Relaxed point defects in Zn2TiO4 (P4322)

Each is one defect in a periodic cell, named by the atoms that it adds and removes. Nearby atoms may have rearranged, and its site needn't be the most stable one. Unless it was free, the lattice is the bulk crystal's, which may come from another functional.

One Zn vacancy (O64Ti16Zn31, charge +2, atomic moments summing to 1.7 μB), loosely relaxed in r2SCAN:
111
Lattice="6 6 -8.379 6 -6 -8.379 -6 6 -8.379" pbc="T T T"
O 6.202 4.461 -22.968
Zn 4.428 7.526 -21.967
O 7.615 3.073 -21.044
Zn 6.01 4.594 -20.916
O 4.39 5.862 -20.922
O 4.425 3.086 -20.826
Ti 4.621 2.995 -18.954
O 3.109 4.406 -18.985
O 5.846 4.425 -18.852
O 5.871 1.58 -18.808
Zn 4.527 6.02 -18.841
O 9.164 1.512 -18.682
O 3.091 1.624 -18.661
O 3.064 7.634 -18.703
Zn 1.452 10.063 -18.106
Zn 1.544 4.497 -17.783
O 4.48 3.002 -16.861
O 0.607 0.074 -16.792
O 7.71 0.178 -16.776
Zn 6 1.3 -16.758
Ti 8.855 1.783 -16.795
O 4.422 6.187 -16.763
Ti 3.005 7.459 -16.762
O 11.376 0.074 -16.72
O 4.291 0.178 -16.739
Ti 3.147 1.785 -16.721
O 7.521 3.001 -16.654
O 1.597 6.158 -16.742
O 1.625 2.914 -16.614
O 1.574 8.92 -16.603
Zn 4.485 4.602 -15.651
O 8.908 1.624 -14.856
O 2.836 1.512 -14.834
O 2.919 7.629 -14.798
Zn 7.522 -0.006 -14.728
O 6.13 1.579 -14.708
Ti 1.264 2.962 -14.713
O 0.094 4.433 -14.666
O 6.153 4.425 -14.663
Zn 1.439 6 -14.671
O 0.139 7.638 -14.669
Ti 7.378 2.995 -14.56
O 2.874 4.395 -14.567
Ti 1.507 8.997 -14.605
O 8.921 -1.56 -14.517
O 2.874 -1.543 -14.491
O 0.129 1.567 -14.508
Zn 1.467 0.074 -14.434
Zn 4.45 1.48 -13.641
Zn -1.502 7.488 -13.622
O 7.604 -2.883 -12.719
O 1.575 3.113 -12.718
O 7.576 3.086 -12.689
Ti 2.967 4.53 -12.66
O 4.394 5.845 -12.695
Zn 5.985 -1.445 -12.599
O 7.571 -0.124 -12.596
Ti -2.954 4.607 -12.608
Zn 5.99 4.593 -12.599
O 1.583 5.864 -12.589
Ti 3.033 -1.471 -12.476
Ti 8.953 -1.393 -12.529
O 4.417 -0.136 -12.548
O 4.386 3.073 -12.472
Zn 0.014 4.555 -12.537
O -1.572 5.876 -12.54
O 4.426 -2.887 -12.419
O 1.606 -0.155 -12.44
O -1.604 3.116 -12.418
Zn 7.502 1.488 -11.515
Zn 1.497 1.563 -11.519
Zn 1.55 7.479 -11.496
Zn 4.533 6.075 -10.703
O 3.126 -1.605 -10.569
O -2.922 4.44 -10.62
O 3.124 4.457 -10.646
O 5.906 -1.567 -10.47
Zn 4.561 0 -10.466
O -0.16 1.606 -10.465
O 5.861 1.638 -10.468
Ti -1.408 3.028 -10.462
Ti 4.492 2.997 -10.531
O 5.797 4.462 -10.547
Ti 4.736 -3.039 -10.424
O -0.146 4.443 -10.444
Zn -1.523 5.995 -10.408
O 3.081 1.629 -10.338
Zn 1.515 -1.399 -9.485
Zn 1.566 4.522 -9.442
O 4.376 -3.087 -8.523
O -1.607 2.942 -8.511
O 4.426 2.919 -8.534
O 1.577 0.186 -8.373
O 4.401 0.157 -8.395
Zn 5.999 1.438 -8.378
Zn -0.001 1.51 -8.379
Ti 2.994 1.458 -8.374
O 1.606 2.942 -8.247
Zn 4.457 -1.503 -7.354
Zn -1.567 4.522 -7.316
Zn 4.547 4.062 -7.03
O 2.936 1.633 -6.433
Zn 1.473 0.02 -6.295
O 0.159 1.606 -6.294
Ti 1.407 3.028 -6.296
O 0.146 4.443 -6.313
O 2.891 -1.594 -6.153
Zn -1.497 1.563 -5.239
O 1.61 -0.138 -4.214
Zn 1.572 1.526 -3.17
O -0.128 1.567 -2.25

One Zn vacancy (O64Ti16Zn31, charge +1, atomic moments summing to 0.9 μB), loosely relaxed in r2SCAN:
111
Lattice="6 6 -8.379 6 -6 -8.379 -6 6 -8.379" pbc="T T T"
Zn 4.219 7.505 -21.868
O 4.425 5.844 -20.955
Ti 2.995 4.527 -20.923
Zn 6.021 4.513 -20.944
O 4.419 3.1 -20.808
O 3.109 4.406 -18.992
O 5.898 1.584 -18.85
O 5.872 4.419 -18.864
Zn 4.564 6.01 -18.88
O 3.114 1.571 -18.751
Ti 4.614 2.996 -18.809
O 3.095 7.591 -18.728
O 9.187 1.472 -18.645
Zn 1.534 4.486 -17.821
Zn 1.509 10.416 -17.842
Ti 2.847 1.365 -16.864
O 4.426 2.897 -16.911
O 1.641 0.033 -16.791
O 4.405 0.16 -16.764
O 4.443 6.166 -16.798
Ti 2.993 7.413 -16.782
O 7.69 0.181 -16.73
Zn 5.969 1.413 -16.732
Ti 8.928 1.709 -16.741
O 1.595 6.125 -16.74
Zn 0.007 7.449 -16.737
O 1.664 2.932 -16.638
O 7.531 2.955 -16.626
O 1.6 8.87 -16.62
O 10.7 0.375 -16.098
Zn 4.561 4.503 -15.812
O -0.554 0.959 -15.157
Zn 1.472 -0.09 -14.778
O 2.749 1.542 -14.79
O 8.796 1.667 -14.776
Ti 1.708 3.193 -14.792
O 2.932 7.557 -14.807
Zn 7.459 0.005 -14.681
O 6.077 1.611 -14.653
O 0.159 4.314 -14.689
O 6.123 4.456 -14.652
O 0.147 7.571 -14.658
Ti 7.343 3.013 -14.564
O 2.993 4.463 -14.57
Zn 1.425 6.02 -14.636
Ti 1.509 8.948 -14.633
O 0.196 10.34 -14.633
O 8.912 -1.577 -14.527
Zn 4.394 1.507 -13.629
Zn -1.505 7.521 -13.593
O 1.609 3.081 -12.78
O 7.599 -2.889 -12.716
O 7.552 3.104 -12.67
O 1.635 9.047 -12.682
Zn 5.985 -1.429 -12.585
O 1.565 -0.141 -12.647
O 4.398 -0.127 -12.562
O 7.596 -0.14 -12.583
Zn 0.003 4.466 -12.605
Ti -2.985 4.61 -12.574
Zn 5.975 4.566 -12.564
O -1.562 5.845 -12.576
O 1.578 5.837 -12.585
O 4.388 5.86 -12.588
Ti 3.003 -1.442 -12.532
O -1.589 3.092 -12.452
Ti 2.982 4.565 -12.459
O 4.423 -2.885 -12.406
O 4.393 3.098 -12.422
Zn 1.524 1.513 -11.571
Zn 7.508 1.491 -11.513
Zn 1.575 7.478 -11.485
O 5.897 -4.37 -10.557
O 3.083 -1.584 -10.618
O -2.896 4.397 -10.629
O 3.087 4.446 -10.589
Zn 4.664 6.098 -10.565
O 5.877 -1.545 -10.472
Zn 4.518 -0.001 -10.463
O -0.131 1.606 -10.505
O 5.859 1.61 -10.46
Ti -1.416 3.014 -10.453
Ti 4.566 2.976 -10.474
O -0.122 4.41 -10.483
Zn -1.413 5.996 -10.468
Ti 4.695 -3.012 -10.42
O 5.798 4.468 -10.438
O 3.086 1.617 -10.339
Zn 1.528 -1.459 -9.453
Zn 1.511 4.538 -9.38
O 4.304 -2.995 -8.528
O -1.588 2.912 -8.526
O 4.408 2.923 -8.517
O 1.583 0.167 -8.379
O 4.412 0.166 -8.377
Ti 2.992 1.444 -8.366
Zn 0.007 1.488 -8.403
O 1.593 2.927 -8.244
Zn 4.485 -1.481 -7.3
Zn -1.531 4.506 -7.349
Zn 4.526 4.289 -7.181
O 2.921 1.61 -6.424
Zn 1.467 0.014 -6.286
O 0.152 1.601 -6.286
Ti 1.414 3.015 -6.297
O 0.142 4.426 -6.295
O 2.881 -1.58 -6.134
O -3.071 4.359 -6.135
Zn -1.502 1.553 -5.222
O 1.578 -0.145 -4.187
Zn 1.55 1.525 -3.174

One Zn vacancy (O64Ti16Zn31, charge +4), loosely relaxed in r2SCAN:
111
Lattice="6 6 -8.379 6 -6 -8.379 -6 6 -8.379" pbc="T T T"
O 7.578 3.198 -21.077
Zn 5.927 4.397 -21.009
O 4.495 5.84 -20.98
O 4.389 3.085 -20.805
O 3.125 4.451 -19.01
O 5.875 1.632 -18.857
O 5.887 4.453 -18.91
Zn 4.553 6.013 -18.913
Ti 4.585 3.054 -18.838
O 3.106 1.617 -18.737
O 9.119 1.61 -18.721
O 3.142 7.588 -18.721
Zn 1.528 4.579 -17.909
Zn 1.485 10.498 -17.824
O 4.389 2.922 -16.9
O 4.429 0.132 -16.793
O 7.591 0.133 -16.776
O 10.414 0.135 -16.763
O 1.583 0.17 -16.826
Ti 3.066 1.389 -16.834
Ti 8.964 1.411 -16.751
Zn 6.019 1.47 -16.784
O 4.436 6.15 -16.754
Ti 3.033 7.405 -16.759
O 1.547 2.95 -16.735
O 1.591 6.15 -16.731
O 7.607 2.913 -16.634
O 1.572 8.921 -16.646
Zn 4.473 4.471 -15.7
Ti 1.461 3.01 -14.946
Zn 1.468 -0.028 -14.814
O 2.876 1.612 -14.848
O 8.927 1.604 -14.81
O 2.9 7.633 -14.797
Zn 7.468 0.018 -14.672
O 6.129 1.589 -14.682
Ti 7.415 2.976 -14.686
O 6.124 4.403 -14.659
Zn 1.413 6.006 -14.652
O 0.136 7.613 -14.655
Ti 1.404 8.994 -14.743
O 0.14 10.444 -14.67
O 0.245 1.574 -14.594
O 0.16 4.358 -14.561
O 2.848 -1.493 -14.505
O 2.846 4.321 -14.437
Zn -1.474 1.535 -13.612
Zn 4.446 1.504 -13.638
Zn -1.522 7.528 -13.596
O 7.602 -2.872 -12.714
O 7.604 3.102 -12.722
Ti 3.21 -1.694 -12.59
Zn 6.046 -1.369 -12.556
Ti 9.019 -1.416 -12.598
O 4.333 -0.155 -12.593
O 7.629 -0.111 -12.584
Zn 6.057 4.521 -12.595
Zn -0.052 4.622 -12.569
Ti 3.162 4.744 -12.555
O 1.587 5.819 -12.569
O -1.603 5.878 -12.571
O 4.5 5.937 -12.586
O 4.482 -2.967 -12.476
O 4.308 3.103 -12.462
O -1.582 3.114 -12.415
Zn 7.539 1.537 -11.537
Zn 1.53 7.544 -11.515
O 2.009 1.138 -11.375
O 0.994 2.031 -11.386
O 3.097 -1.607 -10.669
O 3.079 4.425 -10.666
O -2.936 4.446 -10.61
O 5.872 -4.395 -10.484
O 5.853 -1.564 -10.518
Zn 4.537 -0.016 -10.486
O 5.834 1.6 -10.531
Ti 4.606 3.043 -10.526
Ti -1.582 3.158 -10.452
O -0.148 4.42 -10.512
O 5.849 4.43 -10.53
Zn -1.422 6.071 -10.539
Ti 4.611 -3.008 -10.363
O 3.047 1.52 -10.39
O -0.093 1.624 -10.447
Zn 4.556 6.033 -10.436
Zn 1.537 -1.503 -9.451
Zn 1.509 4.456 -9.451
O 4.367 2.879 -8.603
O 4.459 -3.088 -8.488
O -1.591 2.917 -8.514
Zn 5.974 -4.609 -8.372
O 1.597 0.147 -8.385
O 4.427 0.152 -8.394
Zn 0.022 1.49 -8.356
Zn 5.998 1.452 -8.429
Ti 2.985 1.411 -8.247
O 1.616 2.909 -8.237
Zn 4.462 4.461 -7.371
Zn 4.503 -1.494 -7.314
Zn -1.53 4.501 -7.321
O 2.91 1.585 -6.397
Zn 1.41 -0.013 -6.293
O 0.181 1.597 -6.316
Ti 1.418 3.063 -6.278
O 0.123 4.435 -6.272
O 2.907 -1.573 -6.172
O 2.914 4.411 -6.166
Zn -1.466 1.525 -5.353
Ti 2.99 -1.42 -4.279
O 1.596 -0.134 -4.198
Zn 1.529 1.536 -3.174

One Zn vacancy (O64Ti16Zn31, charge +3, atomic moments summing to 0.9 μB), loosely relaxed in r2SCAN:
111
Lattice="6 6 -8.379 6 -6 -8.379 -6 6 -8.379" pbc="T T T"
O 6.228 4.476 -23.005
Zn 4.044 7.502 -21.7
Zn 6.034 4.578 -20.948
O 4.433 5.836 -20.925
O 4.439 3.083 -20.816
O 3.115 4.391 -18.995
Ti 4.629 3.006 -18.929
O 5.854 1.558 -18.804
O 5.865 4.408 -18.846
Zn 4.54 6.007 -18.847
O 9.154 1.513 -18.696
O 3.063 1.59 -18.721
O 3.077 7.605 -18.713
Zn 1.461 10.327 -17.925
Zn 1.53 4.529 -17.828
O 4.406 2.917 -16.876
O 7.678 0.168 -16.766
Ti 3.033 1.662 -16.836
Ti 8.909 1.706 -16.804
O 4.421 6.175 -16.784
Ti 2.983 7.44 -16.768
O 1.202 0.106 -16.702
O 4.242 0.15 -16.727
O 10.881 0.069 -16.722
Zn 5.967 1.32 -16.746
O 1.579 6.15 -16.729
O 7.551 2.944 -16.648
O 1.651 2.969 -16.617
O 1.586 8.914 -16.609
O -0.007 0.805 -16.483
Zn 4.571 4.557 -15.76
O 2.737 1.556 -14.812
O 8.91 1.599 -14.839
O 2.903 7.592 -14.793
Zn 7.503 -0.015 -14.722
O 6.104 1.584 -14.705
Ti 1.667 3.235 -14.735
O 0.134 4.332 -14.683
O 6.145 4.415 -14.652
O 0.126 7.627 -14.66
Zn 1.685 -0.095 -14.599
Ti 7.38 2.992 -14.592
O 2.974 4.472 -14.566
Zn 1.393 6.048 -14.64
Ti 1.492 8.974 -14.627
O 8.943 -1.581 -14.527
Zn 4.44 1.499 -13.622
Zn -1.524 7.5 -13.622
O 1.585 3.083 -12.776
O 7.61 -2.88 -12.721
O 7.592 3.049 -12.708
O 1.604 9.074 -12.675
Ti 8.956 -1.458 -12.552
Zn 5.99 -1.41 -12.603
O 1.596 -0.131 -12.581
O 4.401 -0.131 -12.563
O 7.621 -0.115 -12.595
Zn -0.011 4.498 -12.578
Zn 5.972 4.552 -12.586
O 1.558 5.842 -12.595
O -1.586 5.854 -12.571
O 4.38 5.859 -12.602
Ti 3.036 -1.487 -12.475
Ti 2.981 4.583 -12.467
O 4.419 -2.886 -12.421
O -1.589 3.117 -12.421
O 4.37 3.09 -12.443
Zn 1.514 1.526 -11.543
Zn 7.485 1.492 -11.484
Zn 1.53 7.481 -11.497
O 3.099 -1.592 -10.586
O -2.933 4.431 -10.614
O 3.088 4.447 -10.596
Zn 4.61 6.062 -10.563
O 5.892 -1.555 -10.496
Zn 4.527 -0.013 -10.459
O -0.151 1.61 -10.491
O 5.845 1.595 -10.463
Ti 4.543 2.955 -10.486
O -0.155 4.432 -10.456
O 5.809 4.432 -10.527
Ti 4.715 -3.027 -10.436
Ti -1.416 3.02 -10.425
Zn -1.501 5.985 -10.448
O 3.08 1.614 -10.336
Zn 1.527 -1.447 -9.444
Zn 1.508 4.51 -9.399
O 4.36 -3.071 -8.533
O -1.598 2.918 -8.508
O 4.414 2.918 -8.524
O 4.402 0.148 -8.375
O 1.574 0.168 -8.372
Ti 2.998 1.436 -8.369
Zn 0.004 1.491 -8.391
Zn 5.985 1.453 -8.36
O 1.595 2.923 -8.244
Zn 4.469 -1.521 -7.333
Zn -1.505 4.491 -7.325
Zn 4.563 4.29 -7.174
O 2.912 1.607 -6.426
Zn 1.468 0.01 -6.295
O 0.149 1.603 -6.279
Ti 1.42 3.004 -6.311
O 0.165 4.439 -6.296
O 2.887 -1.605 -6.147
O -3.054 4.365 -6.122
Zn -1.51 1.551 -5.23
Ti 3.006 -1.39 -4.214
O 1.571 -0.158 -4.212
Zn 1.535 1.521 -3.21
O -0.122 1.596 -2.243

One Zn vacancy (O160Ti40Zn79, charge -2), relaxed in r2SCAN:
279
Lattice="6 12.0001 -8.379 6 12.0001 8.379 12.0001 -6 -8.379" pbc="T T T"
O 18.131 7.618 -14.524
Zn 16.451 7.521 -13.599
O 13.585 9.115 -12.695
Ti 14.985 4.57 -12.563
O 13.583 5.864 -12.576
O 16.398 5.853 -12.556
Zn 18.003 10.539 -12.584
O 16.406 3.099 -12.432
O 16.39 9.102 -12.415
Zn 13.51 1.507 -11.522
Zn 13.522 7.535 -11.53
O 15.088 4.41 -10.606
O 15.092 10.421 -10.597
O 11.856 4.418 -10.471
Zn 10.548 6.008 -10.47
Zn 16.54 6.009 -10.469
O 11.861 7.591 -10.467
O 17.857 7.594 -10.479
Ti 10.573 9.005 -10.471
Ti 16.569 9.011 -10.47
O 11.855 10.415 -10.467
O 17.856 10.419 -10.47
Zn 16.545 12.008 -10.476
O 15.092 1.597 -10.337
O 15.094 7.595 -10.331
O 21.09 13.594 -10.331
Zn 13.514 -1.519 -9.432
Zn 13.516 4.491 -9.415
Zn 13.515 10.495 -9.414
Zn 19.529 10.483 -9.438
O 10.413 2.915 -8.514
O 16.414 2.914 -8.518
O 10.4 8.913 -8.514
O 16.416 8.911 -8.509
O 16.411 14.917 -8.513
O 22.416 14.886 -8.514
O 10.417 0.158 -8.363
O 13.591 0.158 -8.387
Ti 15 1.436 -8.374
Zn 12.006 1.464 -8.368
O 10.424 6.149 -8.373
O 16.419 6.148 -8.377
O 13.597 6.151 -8.372
Ti 9.005 7.431 -8.376
Ti 15.006 7.445 -8.364
Zn 12.009 7.469 -8.368
Zn 18.007 7.459 -8.379
O 7.65 12.063 -8.396
O 19.584 12.146 -8.379
O 10.417 12.175 -8.391
O 13.579 12.159 -8.371
O 16.409 12.156 -8.376
Ti 14.989 13.44 -8.379
Ti 21 13.43 -8.377
Zn 11.958 13.461 -8.357
Zn 18.003 13.465 -8.376
O 13.596 2.918 -8.231
O 7.589 8.884 -8.24
O 13.596 8.911 -8.238
O 19.599 14.918 -8.24
Zn 10.456 10.531 -7.358
Zn 10.489 -1.527 -7.328
Zn 10.496 4.487 -7.323
Zn 16.483 4.487 -7.326
Zn 16.474 10.493 -7.322
Zn 16.486 16.497 -7.337
Zn 22.474 16.453 -7.324
Ti 13.357 -3.056 -6.356
O 8.912 1.597 -6.416
O 14.912 1.597 -6.418
O 8.912 7.586 -6.417
O 14.921 7.599 -6.412
Zn 7.302 12.035 -6.399
O 8.875 13.585 -6.434
O 14.904 13.607 -6.426
O 20.902 13.594 -6.421
O 12.139 -1.565 -6.282
Zn 13.464 -0.014 -6.286
O 12.157 1.595 -6.274
Ti 7.435 2.999 -6.284
Ti 13.449 3.009 -6.264
O 6.146 4.413 -6.287
O 12.155 4.422 -6.277
Zn 7.461 5.998 -6.282
Zn 13.478 6.009 -6.271
O 6.149 7.583 -6.285
O 12.159 7.587 -6.283
O 18.15 7.585 -6.278
Ti 7.443 9.002 -6.279
Ti 13.438 9.024 -6.27
Ti 19.432 9.004 -6.283
O 6.127 10.394 -6.28
O 12.125 10.407 -6.298
O 18.142 10.411 -6.284
Zn 13.453 11.998 -6.274
Zn 19.453 11.997 -6.276
O 12.144 13.596 -6.263
O 18.142 13.591 -6.286
Ti 13.423 15.002 -6.286
Ti 19.428 15.006 -6.284
O 12.143 16.418 -6.293
O 18.142 16.417 -6.283
Zn 19.455 18.016 -6.32
O 8.891 10.4 -6.155
O 14.891 10.418 -6.155
O 8.906 -1.578 -6.141
O 8.912 4.415 -6.147
O 14.915 4.421 -6.133
O 14.909 16.419 -6.147
O 20.9 16.398 -6.134
Zn 10.442 13.525 -5.273
Zn 10.492 1.509 -5.229
Zn 4.483 7.527 -5.245
Zn 10.5 7.53 -5.241
Zn 16.498 7.535 -5.193
Zn 16.474 13.525 -5.242
O 7.601 3.103 -4.33
O 13.591 3.109 -4.315
O 7.587 9.097 -4.33
O 13.585 9.097 -4.322
O 7.599 15.125 -4.322
O 13.593 15.103 -4.326
O 19.579 15.093 -4.321
Zn 6.001 -1.448 -4.185
Ti 8.984 -1.437 -4.186
O 7.589 -0.129 -4.181
O 10.413 -0.146 -4.181
O 13.587 -0.125 -4.175
Zn 5.992 4.546 -4.189
Ti 9.005 4.573 -4.189
Zn 12.009 4.556 -4.181
Ti 15.018 4.601 -4.154
O 4.41 5.87 -4.199
O 7.591 5.858 -4.187
O 10.418 5.862 -4.193
O 13.594 5.869 -4.172
O 16.424 5.859 -4.17
Zn 17.988 10.537 -4.173
Zn 5.995 10.559 -4.191
Ti 8.985 10.601 -4.224
Zn 11.997 10.561 -4.195
Ti 15.024 10.556 -4.151
O 19.583 11.849 -4.191
O 7.576 11.86 -4.215
O 10.406 11.869 -4.206
O 13.576 11.858 -4.205
O 16.408 11.878 -4.199
Ti 8.968 16.552 -4.229
Zn 11.986 16.556 -4.196
Ti 14.994 16.57 -4.19
Zn 17.994 16.56 -4.192
O 10.417 17.855 -4.178
O 13.586 17.861 -4.19
O 16.407 17.862 -4.186
O 4.413 3.108 -4.063
O 10.409 9.108 -4.066
O 16.397 9.127 -4.058
O 10.411 15.09 -4.062
O 16.409 15.101 -4.052
O 10.416 3.099 -4.047
O 16.41 3.092 -4.048
Zn 7.508 13.535 -3.186
Zn 13.511 13.507 -3.155
Zn 7.524 1.533 -3.143
Zn 13.519 1.532 -3.141
Zn 7.519 7.526 -3.147
Zn 13.562 7.532 -3.11
Zn 13.512 19.522 -3.138
O 3.099 4.422 -2.236
O 9.103 4.42 -2.231
O 15.108 4.401 -2.223
O 17.867 7.614 -2.237
O 9.091 10.421 -2.248
O 15.088 10.439 -2.238
O 9.107 16.41 -2.226
O 15.099 16.417 -2.232
Zn 4.542 0.012 -2.061
O 5.866 1.6 -2.116
O 11.859 1.596 -2.087
Ti 4.576 2.998 -2.057
Ti 10.579 3.013 -2.087
O 5.862 4.433 -2.111
O 11.87 4.421 -2.083
Zn 4.541 6.007 -2.098
Zn 10.562 6.014 -2.097
O 5.856 7.596 -2.099
O 11.856 7.606 -2.124
Ti 4.564 9.006 -2.096
Ti 10.568 9.018 -2.117
O 5.854 10.419 -2.096
O 11.854 10.424 -2.093
O 17.861 10.436 -2.093
Zn 10.534 12.009 -2.107
Zn 16.533 11.987 -2.085
O 11.851 13.586 -2.101
O 17.851 13.589 -2.089
Ti 10.559 15.012 -2.114
Ti 16.569 15 -2.093
O 11.863 16.406 -2.093
Zn 10.531 17.998 -2.108
O 11.853 19.582 -2.093
Ti 10.557 20.998 -2.096
O 3.103 1.603 -1.974
O 9.098 1.605 -1.955
Zn 16.698 6.028 -1.979
O 9.096 7.595 -1.965
Ti 16.645 8.942 -2.027
O 9.083 13.591 -1.967
O 15.09 13.6 -1.955
O 15.094 19.589 -1.955
O 15.127 7.585 -1.948
Zn 7.513 4.488 -1.056
Zn 7.525 10.483 -1.058
Zn 13.524 16.477 -1.053
Zn 13.524 22.45 -1.054
Zn 13.544 4.536 -1.022
Zn 13.537 10.474 -1.05
O 4.441 2.92 -0.153
O 10.412 8.911 -0.149
O 16.343 8.95 -0.148
O 10.412 14.898 -0.143
Ti 2.854 1.415 -0.026
O 16.347 6.063 0.016
O 4.415 6.153 0.001
O 7.595 6.151 -0.009
O 10.425 6.159 -0.004
O 13.579 6.182 0.01
Ti 9.016 7.442 -0.009
Ti 15.147 7.418 0.024
Zn 6.006 7.457 -0.002
Zn 12.043 7.477 -0.029
O 7.589 12.142 0
O 10.411 12.143 -0.004
O 13.591 12.15 0.001
Ti 9.003 13.436 -0.009
Ti 15.004 13.431 0.003
Zn 12.004 13.454 -0.011
O 10.409 18.138 -0.002
O 13.597 18.135 0
Zn 12.005 19.439 -0.001
O 7.585 2.914 0.136
O 1.66 2.952 0.145
O 7.592 8.91 0.136
O 7.592 14.907 0.134
O 13.593 14.91 0.142
O 13.563 8.929 0.153
Zn 4.461 4.469 1.039
Zn 10.493 10.481 1.044
Zn 10.481 16.472 1.041
O 8.905 7.59 1.953
O 14.898 7.605 1.972
O 8.91 13.589 1.954
Zn 7.458 5.997 2.085
O 6.144 7.588 2.095
O 12.135 7.602 2.115
Ti 7.433 8.998 2.096
Ti 13.424 9.001 2.057
O 6.147 10.413 2.095
O 12.136 10.432 2.113
Zn 7.466 11.996 2.091
Zn 13.461 11.997 2.099
O 12.147 13.589 2.096
O 2.912 4.435 2.236
O 8.914 10.4 2.23
O 8.906 16.414 2.223
Zn 10.477 7.521 3.141
Zn 4.484 7.505 3.156
Zn 10.482 13.523 3.152
O 7.606 15.099 4.039
O 7.589 9.092 4.05
Zn 5.995 10.553 4.189
Ti 9.01 10.565 4.19
O 7.595 11.846 4.181
O 10.41 11.86 4.203
Ti 9.014 16.56 4.191
O 10.409 9.09 4.331
Zn 7.55 13.518 5.222
O 9.096 10.396 6.139
O 5.871 10.392 6.281
